Relaxed structures from a DFT study of Ru at the coincidence interface of Cu(111) with N-terminated wurtzite AlN(000-1)

They can include metastable forms and reference structures, such as a clean host or a free molecule. Learned potentials proposed many of the starting structures, and made any amorphous part.

A slab (Al36Cu87N36Ru, net moment 5.9 μB), relaxed in r2SCAN with the first 31 atoms held:
160
Lattice="8.849 2.1896 0 -6.3207 6.5687 0 0 0 35.87" pbc="T T F"
N 1.267 1.196 14.029
N 4.219 1.945 14.029
N 7.164 2.667 14.021
N -0.851 3.387 14.015
N 2.095 4.127 14.029
N 5.051 4.865 14.015
N -2.94 5.584 14.015
N -0.003 6.316 14.021
N 2.949 7.043 14.021
Al 0.829 2.896 14.648
Al 3.787 3.656 14.648
Al -3.355 7.284 14.648
Al -4.211 4.38 14.658
Al 6.729 4.367 14.658
Al -1.257 5.089 14.658
Al 1.676 5.836 14.672
Al -0.412 8.021 14.672
Al 2.525 8.737 14.672
Cu -0.004 0.984 17.049
Cu 6.314 3.134 16.995
Cu -1.249 3.168 16.955
Cu -2.552 5.348 16.955
Cu 0.017 5.346 16.995
Cu 2.546 5.334 17.049
Cu 5.061 5.319 16.955
Cu -5.071 5.355 16.995
Cu -1.282 7.519 17.049
Cu 1.263 7.531 16.978
Cu 2.513 0.97 17.111
Cu 3.792 3.136 17.111
Cu 1.276 3.161 17.111
N 0.842 2.909 6.502
N 4.634 6.559 6.502
N -0.423 8.018 6.5
N 3.791 3.639 6.729
N 6.741 4.369 6.729
N -1.265 5.098 6.729
N 1.684 5.828 6.728
N -3.372 7.288 6.729
N 2.527 8.748 6.728
Al 1.244 1.284 7.069
Al 4.29 1.914 7.068
Al 7.104 2.61 7.066
Al -0.767 3.373 7.067
Al 2.048 4.07 7.069
Al 5.036 4.933 7.067
Al -3.008 5.53 7.067
Al -0.02 6.393 7.066
Al 3.025 7.023 7.066
N 1.265 1.201 9.017
N 4.208 1.938 9.017
N 7.166 2.669 9.015
N -0.848 3.396 9.016
N 2.109 4.128 9.017
N 5.055 4.851 9.016
N -2.947 5.59 9.016
N 0.001 6.31 9.015
N 2.943 7.047 9.015
Al 0.842 2.908 9.585
Al 3.79 3.639 9.596
Al 6.74 4.368 9.592
Al -1.264 5.098 9.592
Al 1.685 5.829 9.594
Al 4.634 6.56 9.58
Al -3.372 7.289 9.596
Al -0.423 8.018 9.583
Al 2.527 8.748 9.594
N 0.841 2.907 11.512
N 3.789 3.64 11.519
N 6.738 4.367 11.511
N -1.262 5.097 11.512
N 1.685 5.829 11.515
N 4.634 6.562 11.505
N -3.37 7.29 11.519
N -0.423 8.017 11.508
N 2.526 8.748 11.515
Al 1.263 1.203 12.104
Al 4.216 1.938 12.104
Al 7.161 2.665 12.099
Al -0.847 3.392 12.094
Al 2.102 4.127 12.104
Al 5.054 4.86 12.094
Al -2.947 5.584 12.094
Al 0 6.315 12.099
Al 2.949 7.046 12.099
Cu -0.01 2.423 19.12
Cu 5.067 2.409 19.134
Cu 7.578 2.411 19.108
Cu -3.803 4.605 19.065
Cu -1.269 4.617 19.064
Cu 1.262 4.625 19.133
Cu 3.798 4.612 19.118
Cu 6.326 4.605 19.064
Cu -5.076 6.79 19.134
Cu -2.535 6.79 19.121
Cu 0.003 6.799 19.109
Cu 2.519 6.804 19.107
Cu 2.524 2.418 19.161
Cu -2.536 3.875 21.133
Cu -1.277 1.683 21.16
Cu 1.253 1.68 21.188
Cu 3.79 1.683 21.19
Cu 6.315 1.678 21.182
Cu -0.013 3.877 21.161
Cu 2.519 3.883 21.183
Cu 5.055 3.879 21.163
Cu -3.799 6.058 21.168
Cu -1.269 6.058 21.161
Cu 1.26 6.071 21.179
Cu 3.786 6.072 21.159
Cu 2.512 8.253 21.18
Cu 2.519 0.947 23.247
Cu -0.014 0.953 23.241
Cu -1.275 3.143 23.219
Cu 1.255 3.144 23.234
Cu 3.785 3.148 23.234
Cu 6.308 3.144 23.23
Cu -5.073 5.336 23.237
Cu -2.539 5.327 23.231
Cu -0.008 5.332 23.231
Cu 2.52 5.339 23.237
Cu 5.047 5.34 23.22
Cu -1.276 7.511 23.244
Cu 1.249 7.521 23.251
Cu -0.006 2.416 25.289
Cu 2.522 2.408 25.298
Cu 5.042 2.399 25.288
Cu 7.573 2.404 25.293
Cu -3.823 4.608 25.296
Cu -1.264 4.604 25.289
Cu 1.256 4.599 25.297
Cu 3.781 4.607 25.288
Cu 6.308 4.601 25.28
Cu -5.071 6.786 25.314
Cu -2.544 6.766 25.316
Cu -0.019 6.774 25.312
Cu 2.508 6.784 25.309
Cu -1.255 1.651 27.327
Cu 1.249 1.673 27.343
Cu 3.779 1.65 27.338
Cu 6.32 1.661 27.335
Cu 5.036 3.838 27.327
Cu 2.519 3.873 27.337
Ru -2.538 3.882 27.397
Cu 0.003 3.902 27.387
Cu -1.281 6.049 27.445
Cu 1.23 6.049 27.389
Cu 3.762 6.081 27.395
Cu 2.542 8.223 27.378
Cu -3.814 6.045 27.451
Cu 2.503 5.308 29.341
Cu 1.245 7.538 29.336
Cu -1.277 7.623 29.347
Cu 0.009 0.95 29.367
Cu 2.527 1.033 29.354
Cu -1.258 3.07 29.369
Cu 1.256 3.129 29.373
Cu 6.329 3.133 29.406
Cu 3.764 3.161 29.409
Cu 5.03 5.262 29.373

A slab (Al36Cu88N36Ru, net moment 0.2 μB), relaxed in r2SCAN with the first 31 atoms held:
161
Lattice="8.849 2.1896 0 -6.3207 6.5687 0 0 0 35.87" pbc="T T F"
N 1.267 1.196 14.029
N 4.219 1.945 14.029
N 7.164 2.667 14.021
N -0.851 3.387 14.015
N 2.095 4.127 14.029
N 5.051 4.865 14.015
N -2.94 5.584 14.015
N -0.003 6.316 14.021
N 2.949 7.043 14.021
Al 0.829 2.896 14.648
Al 3.787 3.656 14.648
Al -3.355 7.284 14.648
Al -4.211 4.38 14.658
Al 6.729 4.367 14.658
Al -1.257 5.089 14.658
Al 1.676 5.836 14.672
Al -0.412 8.021 14.672
Al 2.525 8.737 14.672
Cu -0.004 0.984 17.049
Cu 6.314 3.134 16.995
Cu -1.249 3.168 16.955
Cu -2.552 5.348 16.955
Cu 0.017 5.346 16.995
Cu 2.546 5.334 17.049
Cu 5.061 5.319 16.955
Cu -5.071 5.355 16.995
Cu -1.282 7.519 17.049
Cu 1.263 7.531 16.978
Cu 2.513 0.97 17.111
Cu 3.792 3.136 17.111
Cu 1.276 3.161 17.111
Ru -0.069 6.211 5.929
Al 7.18 2.817 6.074
Al 3.115 7.04 6.125
N -1.281 5.067 6.35
N 1.693 5.862 6.33
N -2.113 2.26 6.352
N -4.114 4.349 6.364
N -0.322 7.993 6.42
N 2.423 8.64 6.516
N 2.952 0.731 6.567
N 0.861 2.886 6.561
N 3.808 3.63 6.701
Al 1.256 1.183 7.021
Al -0.802 3.29 7
Al 5.112 4.894 6.958
Al -3.033 5.622 7.002
Al 4.213 1.869 7.092
Al 2.059 4.091 7.076
Al 1.249 7.579 7.927
N -0.858 3.411 8.932
N 5.052 4.851 8.924
N -2.932 5.568 8.935
N 1.25 1.188 9.006
N 4.234 1.936 9.014
N 2.106 4.147 9
N 2.823 7.075 9.038
N 7.183 2.549 9.073
N 0.089 6.41 9.074
Al 0.834 2.904 9.525
Al 6.746 4.324 9.483
Al -1.224 5.136 9.514
Al 4.584 6.568 9.468
Al -3.375 7.277 9.53
Al 3.797 3.647 9.559
Al 0.043 0.03 9.719
Al 5.845 1.465 9.744
Al 1.696 5.781 9.721
N 4.626 6.564 11.446
N 0.84 2.909 11.484
N 3.789 3.641 11.496
N 6.739 4.363 11.453
N -1.256 5.102 11.466
N -3.368 7.286 11.487
N 1.691 5.814 11.589
N -6.313 6.566 11.588
N -0.439 8.023 11.604
Al 1.279 1.218 12.108
Al 4.191 1.942 12.12
Al 7.158 2.683 12.115
Al -0.852 3.393 12.06
Al 2.105 4.105 12.116
Al 5.059 4.867 12.059
Al -2.947 5.577 12.058
Al -0.008 6.304 12.117
Al 2.965 7.04 12.114
Cu -0.009 2.426 19.12
Cu 5.068 2.409 19.133
Cu 7.581 2.412 19.109
Cu -3.803 4.605 19.062
Cu -1.267 4.619 19.063
Cu 1.264 4.627 19.133
Cu 3.799 4.612 19.121
Cu 6.326 4.604 19.062
Cu -5.075 6.793 19.132
Cu -2.533 6.79 19.121
Cu 0.005 6.802 19.11
Cu 2.52 6.804 19.11
Cu 2.526 2.42 19.164
Cu -2.535 3.874 21.124
Cu -1.278 1.681 21.159
Cu 1.251 1.683 21.188
Cu 3.792 1.68 21.189
Cu 6.319 1.68 21.183
Cu -0.012 3.879 21.164
Cu 2.523 3.882 21.189
Cu 5.056 3.877 21.165
Cu -3.8 6.058 21.164
Cu -1.264 6.059 21.16
Cu 1.259 6.071 21.183
Cu 3.787 6.072 21.16
Cu 2.516 8.252 21.183
Cu -0.017 0.952 23.242
Cu 2.514 0.951 23.24
Cu -1.278 3.143 23.21
Cu 3.789 3.142 23.239
Cu 6.312 3.139 23.241
Cu 1.255 3.151 23.239
Cu -5.071 5.336 23.242
Cu -2.535 5.33 23.211
Cu -0.005 5.337 23.242
Cu 2.522 5.343 23.242
Cu 5.049 5.338 23.211
Cu -1.267 7.516 23.243
Cu 1.255 7.523 23.258
Cu -0.013 2.412 25.277
Cu 2.516 2.41 25.297
Cu 5.054 2.401 25.312
Cu 7.575 2.397 25.327
Cu -3.801 4.602 25.273
Cu -1.275 4.594 25.273
Cu 1.254 4.612 25.313
Cu 3.784 4.6 25.278
Cu 6.305 4.6 25.271
Cu -5.079 6.784 25.314
Cu -2.542 6.785 25.28
Cu -0.003 6.796 25.33
Cu 2.505 6.793 25.329
Cu -1.299 1.677 27.309
Cu 1.234 1.681 27.338
Cu 3.786 1.656 27.339
Cu -2.539 3.864 27.328
Cu -0.015 3.853 27.345
Cu 2.532 3.881 27.339
Cu 5.037 3.875 27.346
Cu -1.266 6.032 27.315
Cu 3.794 6.075 27.312
Cu -3.792 6.055 27.352
Cu 6.302 1.707 27.455
Cu 1.228 6.034 27.459
Cu 2.547 8.235 27.458
Cu 2.438 0.938 29.336
Cu -0.146 1.124 29.327
Cu 3.834 3.078 29.335
Cu 1.279 3.217 29.336
Cu -3.824 4.579 29.308
Cu -1.264 4.608 29.308
Cu 6.327 4.568 29.308
Cu 2.731 5.36 29.328
Cu -1.357 7.315 29.328
Cu 1.25 7.52 29.381

A slab (Al36Cu88N36, net moment 5.9 μB), relaxed in r2SCAN with the first 31 atoms held:
160
Lattice="8.849 2.1896 0 -6.3207 6.5687 0 0 0 35.87" pbc="T T F"
N 1.267 1.196 14.029
N 4.219 1.945 14.029
N 7.164 2.667 14.021
N -0.851 3.387 14.015
N 2.095 4.127 14.029
N 5.051 4.865 14.015
N -2.94 5.584 14.015
N -0.003 6.316 14.021
N 2.949 7.043 14.021
Al 0.829 2.896 14.648
Al 3.787 3.656 14.648
Al -3.355 7.284 14.648
Al -4.211 4.38 14.658
Al 6.729 4.367 14.658
Al -1.257 5.089 14.658
Al 1.676 5.836 14.672
Al -0.412 8.021 14.672
Al 2.525 8.737 14.672
Cu -0.004 0.984 17.049
Cu 6.314 3.134 16.995
Cu -1.249 3.168 16.955
Cu -2.552 5.348 16.955
Cu 0.017 5.346 16.995
Cu 2.546 5.334 17.049
Cu 5.061 5.319 16.955
Cu -5.071 5.355 16.995
Cu -1.282 7.519 17.049
Cu 1.263 7.531 16.978
Cu 2.513 0.97 17.111
Cu 3.792 3.136 17.111
Cu 1.276 3.161 17.111
N 3.791 3.639 6.502
N -1.266 5.098 6.502
N 2.527 8.748 6.501
N 0.842 2.909 6.729
N 6.74 4.368 6.728
N 1.684 5.828 6.727
N 4.634 6.558 6.729
N -3.372 7.288 6.728
N -0.423 8.018 6.728
Al 1.205 1.15 7.068
Al 4.193 2.014 7.068
Al 7.239 2.643 7.066
Al -0.864 3.473 7.067
Al 2.182 4.103 7.068
Al 4.997 4.8 7.067
Al -2.874 5.563 7.067
Al -0.059 6.259 7.066
Al 2.929 7.123 7.066
N 1.267 1.209 9.017
N 4.214 1.932 9.017
N 7.157 2.667 9.015
N -0.842 3.389 9.016
N 2.1 4.127 9.017
N 5.058 4.859 9.016
N -2.955 5.588 9.016
N 0.003 6.319 9.014
N 2.949 7.04 9.015
Al 0.842 2.908 9.596
Al 3.79 3.639 9.584
Al 6.74 4.368 9.592
Al -1.264 5.098 9.579
Al 1.685 5.829 9.595
Al 4.634 6.56 9.592
Al -3.372 7.289 9.596
Al -0.423 8.018 9.594
Al 2.527 8.748 9.582
N 0.842 2.907 11.519
N 3.789 3.64 11.511
N 6.738 4.367 11.512
N -1.262 5.097 11.504
N 1.685 5.829 11.515
N 4.634 6.562 11.512
N -3.371 7.29 11.519
N -0.423 8.017 11.515
N 2.526 8.749 11.508
Al 1.263 1.202 12.104
Al 4.215 1.938 12.104
Al 7.161 2.665 12.099
Al -0.847 3.393 12.093
Al 2.103 4.127 12.104
Al 5.053 4.859 12.094
Al -2.946 5.584 12.094
Al -0.001 6.314 12.099
Al 2.949 7.047 12.099
Cu -0.009 2.426 19.12
Cu 5.068 2.409 19.133
Cu 7.581 2.412 19.109
Cu -3.803 4.605 19.063
Cu -1.267 4.618 19.063
Cu 1.264 4.627 19.133
Cu 3.799 4.612 19.121
Cu 6.326 4.604 19.063
Cu -5.075 6.793 19.132
Cu -2.533 6.79 19.121
Cu 0.005 6.802 19.11
Cu 2.52 6.804 19.11
Cu 2.526 2.42 19.165
Cu -2.535 3.874 21.125
Cu -1.278 1.681 21.159
Cu 1.25 1.683 21.188
Cu 3.792 1.68 21.189
Cu 6.319 1.68 21.183
Cu -0.012 3.879 21.164
Cu 2.523 3.882 21.189
Cu 5.056 3.876 21.165
Cu -3.8 6.058 21.164
Cu -1.264 6.059 21.16
Cu 1.259 6.071 21.183
Cu 3.787 6.072 21.16
Cu 2.516 8.252 21.182
Cu -0.018 0.952 23.242
Cu 2.514 0.951 23.24
Cu -1.278 3.143 23.21
Cu 3.789 3.141 23.239
Cu 6.312 3.138 23.24
Cu 1.255 3.15 23.239
Cu -5.071 5.336 23.242
Cu -2.535 5.33 23.211
Cu -0.005 5.337 23.242
Cu 2.522 5.342 23.242
Cu 5.049 5.338 23.211
Cu -1.267 7.516 23.242
Cu 1.255 7.523 23.258
Cu -0.013 2.412 25.276
Cu 2.516 2.409 25.297
Cu 5.053 2.401 25.312
Cu 7.575 2.397 25.326
Cu -3.801 4.602 25.273
Cu -1.275 4.594 25.272
Cu 1.254 4.611 25.313
Cu 3.784 4.599 25.277
Cu 6.304 4.6 25.271
Cu -5.08 6.784 25.314
Cu -2.542 6.784 25.28
Cu -0.004 6.796 25.33
Cu 2.505 6.793 25.329
Cu -1.299 1.676 27.308
Cu 1.234 1.681 27.338
Cu 3.786 1.655 27.339
Cu -2.539 3.863 27.328
Cu -0.015 3.853 27.346
Cu 2.532 3.88 27.338
Cu 5.037 3.875 27.345
Cu -1.267 6.032 27.315
Cu 3.793 6.074 27.311
Cu -3.792 6.055 27.353
Cu 6.302 1.707 27.454
Cu 1.227 6.033 27.458
Cu 2.547 8.235 27.457
Cu 2.438 0.938 29.335
Cu -0.145 1.123 29.326
Cu 3.834 3.079 29.335
Cu 1.279 3.216 29.335
Cu -3.826 4.575 29.308
Cu -1.266 4.61 29.308
Cu 6.329 4.567 29.307
Cu 2.73 5.359 29.327
Cu -1.356 7.316 29.327
Cu 1.25 7.52 29.381

A slab (Al36Cu87N36Ru, net moment 5.9 μB), relaxed in r2SCAN with the first 31 atoms held:
160
Lattice="8.849 2.1896 0 -6.3207 6.5687 0 0 0 35.87" pbc="T T F"
N 1.267 1.196 14.029
N 4.219 1.945 14.029
N 7.164 2.667 14.021
N -0.851 3.387 14.015
N 2.095 4.127 14.029
N 5.051 4.865 14.015
N -2.94 5.584 14.015
N -0.003 6.316 14.021
N 2.949 7.043 14.021
Al 0.829 2.896 14.648
Al 3.787 3.656 14.648
Al -3.355 7.284 14.648
Al -4.211 4.38 14.658
Al 6.729 4.367 14.658
Al -1.257 5.089 14.658
Al 1.676 5.836 14.672
Al -0.412 8.021 14.672
Al 2.525 8.737 14.672
Cu -0.004 0.984 17.049
Cu 6.314 3.134 16.995
Cu -1.249 3.168 16.955
Cu -2.552 5.348 16.955
Cu 0.017 5.346 16.995
Cu 2.546 5.334 17.049
Cu 5.061 5.319 16.955
Cu -5.071 5.355 16.995
Cu -1.282 7.519 17.049
Cu 1.263 7.531 16.978
Cu 2.513 0.97 17.111
Cu 3.792 3.136 17.111
Cu 1.276 3.161 17.111
N 0.842 2.909 6.502
N 4.634 6.559 6.503
N -0.423 8.018 6.501
N 3.791 3.639 6.729
N 6.741 4.369 6.729
N -1.265 5.098 6.728
N 1.685 5.828 6.728
N -3.372 7.288 6.729
N 2.527 8.748 6.729
Al 1.244 1.284 7.069
Al 4.29 1.914 7.069
Al 7.104 2.61 7.066
Al -0.767 3.373 7.067
Al 2.048 4.07 7.069
Al 5.036 4.933 7.068
Al -3.008 5.53 7.067
Al -0.02 6.393 7.066
Al 3.025 7.023 7.067
N 1.265 1.201 9.018
N 4.208 1.938 9.017
N 7.166 2.668 9.015
N -0.848 3.396 9.016
N 2.109 4.128 9.017
N 5.055 4.851 9.016
N -2.947 5.59 9.016
N 0.001 6.31 9.014
N 2.943 7.047 9.015
Al 0.842 2.908 9.585
Al 3.79 3.639 9.596
Al 6.74 4.368 9.592
Al -1.264 5.098 9.591
Al 1.685 5.829 9.594
Al 4.634 6.56 9.58
Al -3.372 7.289 9.596
Al -0.423 8.018 9.583
Al 2.527 8.748 9.595
N 0.842 2.907 11.512
N 3.789 3.64 11.518
N 6.738 4.367 11.511
N -1.262 5.097 11.511
N 1.685 5.829 11.515
N 4.634 6.562 11.505
N -3.37 7.29 11.519
N -0.423 8.017 11.508
N 2.526 8.748 11.515
Al 1.263 1.203 12.104
Al 4.216 1.938 12.104
Al 7.161 2.665 12.1
Al -0.847 3.392 12.093
Al 2.103 4.127 12.104
Al 5.054 4.86 12.094
Al -2.947 5.584 12.094
Al 0 6.315 12.099
Al 2.949 7.046 12.099
Cu -0.009 2.427 19.118
Cu 5.067 2.412 19.133
Cu 7.579 2.414 19.112
Cu -3.805 4.607 19.067
Cu -1.272 4.62 19.064
Cu 1.26 4.628 19.132
Cu 3.797 4.616 19.118
Cu 6.326 4.607 19.063
Cu -5.078 6.792 19.134
Cu -2.536 6.791 19.121
Cu 0.002 6.803 19.111
Cu 2.517 6.806 19.109
Cu 2.524 2.421 19.161
Cu -2.539 3.875 21.134
Cu -1.274 1.689 21.158
Cu 1.252 1.685 21.186
Cu 3.79 1.685 21.185
Cu 6.315 1.685 21.181
Cu -0.018 3.884 21.16
Cu 2.519 3.888 21.182
Cu 5.052 3.886 21.163
Cu -3.802 6.059 21.169
Cu -1.27 6.062 21.164
Cu 1.256 6.073 21.185
Cu 3.784 6.077 21.165
Cu 2.512 8.252 21.186
Cu -0.013 0.957 23.24
Cu 2.517 0.953 23.239
Cu 6.312 3.15 23.224
Cu -1.279 3.152 23.219
Cu 1.249 3.154 23.225
Cu 3.784 3.153 23.227
Cu -2.544 5.328 23.229
Cu -0.017 5.338 23.242
Cu 2.518 5.345 23.242
Cu 5.043 5.346 23.227
Cu -1.276 7.518 23.242
Cu -5.073 5.34 23.252
Cu 1.245 7.525 23.26
Cu -0.012 2.425 25.277
Cu 2.506 2.424 25.275
Cu 5.055 2.416 25.278
Cu 7.582 2.414 25.303
Cu -3.82 4.602 25.32
Cu -1.286 4.607 25.304
Cu 1.244 4.617 25.298
Cu 3.777 4.608 25.29
Cu 6.308 4.611 25.27
Cu -5.064 6.79 25.317
Cu -2.549 6.767 25.297
Cu -0.028 6.784 25.329
Cu 2.502 6.792 25.326
Cu -1.278 1.698 27.313
Cu 1.225 1.682 27.343
Cu 2.496 3.908 27.343
Cu 5.057 3.901 27.329
Ru 3.78 1.662 27.378
Cu 6.344 1.684 27.357
Cu -2.545 3.901 27.363
Cu -0.022 3.904 27.354
Cu 1.224 6.065 27.415
Cu 3.772 6.085 27.382
Cu 2.553 8.241 27.391
Cu -3.805 6.025 27.46
Cu -1.279 6.026 27.456
Cu -1.279 3.125 29.315
Cu 5.052 5.318 29.34
Cu -0.021 1.005 29.366
Cu 2.493 1.064 29.404
Cu 1.232 3.195 29.362
Cu 3.776 3.22 29.416
Cu 6.336 3.178 29.412
Cu 2.529 5.368 29.363
Cu -1.244 7.634 29.403
Cu 1.279 7.573 29.365

A slab (Al36Cu87N36Ru, net moment 6.6 μB), relaxed in r2SCAN with the first 31 atoms held:
160
Lattice="8.849 2.1896 0 -6.3207 6.5687 0 0 0 35.87" pbc="T T F"
N 1.267 1.196 14.029
N 4.219 1.945 14.029
N 7.164 2.667 14.021
N -0.851 3.387 14.015
N 2.095 4.127 14.029
N 5.051 4.865 14.015
N -2.94 5.584 14.015
N -0.003 6.316 14.021
N 2.949 7.043 14.021
Al 0.829 2.896 14.648
Al 3.787 3.656 14.648
Al -3.355 7.284 14.648
Al -4.211 4.38 14.658
Al 6.729 4.367 14.658
Al -1.257 5.089 14.658
Al 1.676 5.836 14.672
Al -0.412 8.021 14.672
Al 2.525 8.737 14.672
Cu -0.004 0.984 17.049
Cu 6.314 3.134 16.995
Cu -1.249 3.168 16.955
Cu -2.552 5.348 16.955
Cu 0.017 5.346 16.995
Cu 2.546 5.334 17.049
Cu 5.061 5.319 16.955
Cu -5.071 5.355 16.995
Cu -1.282 7.519 17.049
Cu 1.263 7.531 16.978
Cu 2.513 0.97 17.111
Cu 3.792 3.136 17.111
Cu 1.276 3.161 17.111
N 0.842 2.909 6.502
N 4.634 6.559 6.502
N -0.423 8.018 6.501
N 3.791 3.639 6.729
N 6.741 4.369 6.729
N -1.265 5.098 6.729
N 1.684 5.828 6.728
N -3.372 7.288 6.729
N 2.527 8.748 6.728
Al 1.244 1.284 7.069
Al 4.29 1.914 7.068
Al 7.104 2.61 7.066
Al -0.767 3.373 7.067
Al 2.048 4.07 7.069
Al 5.036 4.933 7.067
Al -3.008 5.53 7.067
Al -0.02 6.393 7.066
Al 3.025 7.023 7.066
N 1.265 1.201 9.017
N 4.208 1.938 9.017
N 7.166 2.669 9.015
N -0.848 3.396 9.016
N 2.109 4.128 9.017
N 5.055 4.85 9.016
N -2.946 5.59 9.016
N 0.001 6.31 9.015
N 2.943 7.047 9.015
Al 0.842 2.908 9.585
Al 3.79 3.639 9.596
Al 6.74 4.368 9.592
Al -1.264 5.098 9.592
Al 1.685 5.829 9.594
Al 4.634 6.56 9.58
Al -3.372 7.289 9.596
Al -0.423 8.018 9.583
Al 2.527 8.748 9.594
N 0.842 2.907 11.512
N 3.789 3.64 11.519
N 6.738 4.367 11.511
N -1.262 5.097 11.511
N 1.685 5.829 11.515
N 4.634 6.562 11.505
N -3.37 7.29 11.519
N -0.423 8.017 11.508
N 2.526 8.748 11.515
Al 1.263 1.203 12.104
Al 4.216 1.938 12.104
Al 7.161 2.665 12.099
Al -0.847 3.392 12.094
Al 2.102 4.127 12.104
Al 5.054 4.86 12.094
Al -2.947 5.584 12.094
Al 0 6.315 12.099
Al 2.949 7.046 12.099
Cu -0.011 2.424 19.119
Cu 5.068 2.409 19.133
Cu 7.581 2.411 19.11
Cu -3.804 4.604 19.064
Cu -1.27 4.617 19.065
Cu 1.261 4.625 19.132
Cu 3.797 4.611 19.12
Cu 6.324 4.604 19.067
Cu -5.077 6.79 19.129
Cu -2.534 6.789 19.119
Cu 0.003 6.802 19.11
Cu 2.519 6.801 19.111
Cu 2.525 2.418 19.162
Cu -2.536 3.874 21.135
Cu -1.279 1.683 21.162
Cu 1.251 1.682 21.182
Cu 3.793 1.68 21.185
Cu 6.32 1.684 21.183
Cu -0.016 3.876 21.165
Cu 2.52 3.882 21.185
Cu 5.051 3.878 21.168
Cu -3.799 6.059 21.162
Cu -1.266 6.059 21.161
Cu 1.257 6.069 21.181
Cu 3.79 6.07 21.163
Cu 2.517 8.251 21.181
Cu -0.016 0.958 23.243
Cu 2.517 0.952 23.231
Cu -1.282 3.142 23.231
Cu 1.249 3.144 23.234
Cu 3.784 3.142 23.238
Cu 6.309 3.147 23.242
Cu -5.063 5.332 23.23
Cu -2.538 5.328 23.222
Cu -0.009 5.33 23.237
Cu 2.522 5.333 23.24
Cu 5.05 5.333 23.231
Cu -1.268 7.517 23.238
Cu 1.258 7.521 23.248
Cu -0.02 2.419 25.307
Cu 2.514 2.41 25.287
Cu 5.049 2.409 25.304
Cu 7.568 2.407 25.305
Cu -3.804 4.588 25.294
Cu -1.289 4.602 25.296
Cu 1.255 4.599 25.304
Cu 3.793 4.59 25.302
Cu 6.307 4.597 25.316
Cu -5.071 6.782 25.282
Cu -2.544 6.791 25.285
Cu -0.01 6.788 25.3
Cu 2.525 6.78 25.295
Cu 1.266 1.655 27.328
Cu 3.788 1.682 27.333
Cu -3.801 6.035 27.333
Cu 2.517 8.235 27.331
Cu -1.307 1.641 27.385
Cu 6.305 1.697 27.385
Cu -2.583 3.836 27.399
Cu 2.536 3.872 27.355
Cu 5.058 3.861 27.41
Cu 3.795 6.026 27.377
Cu -1.268 6.077 27.354
Cu 1.236 6.076 27.363
Ru -0.035 3.879 27.465
Cu -2.513 5.324 29.323
Cu 2.484 5.306 29.335
Cu -1.276 7.536 29.337
Cu 1.28 7.522 29.337
Cu 0.031 0.917 29.36
Cu 2.543 0.896 29.4
Cu -1.278 3.09 29.402
Cu 1.278 3.067 29.43
Cu 3.716 3.082 29.355
Cu -5.066 5.314 29.355
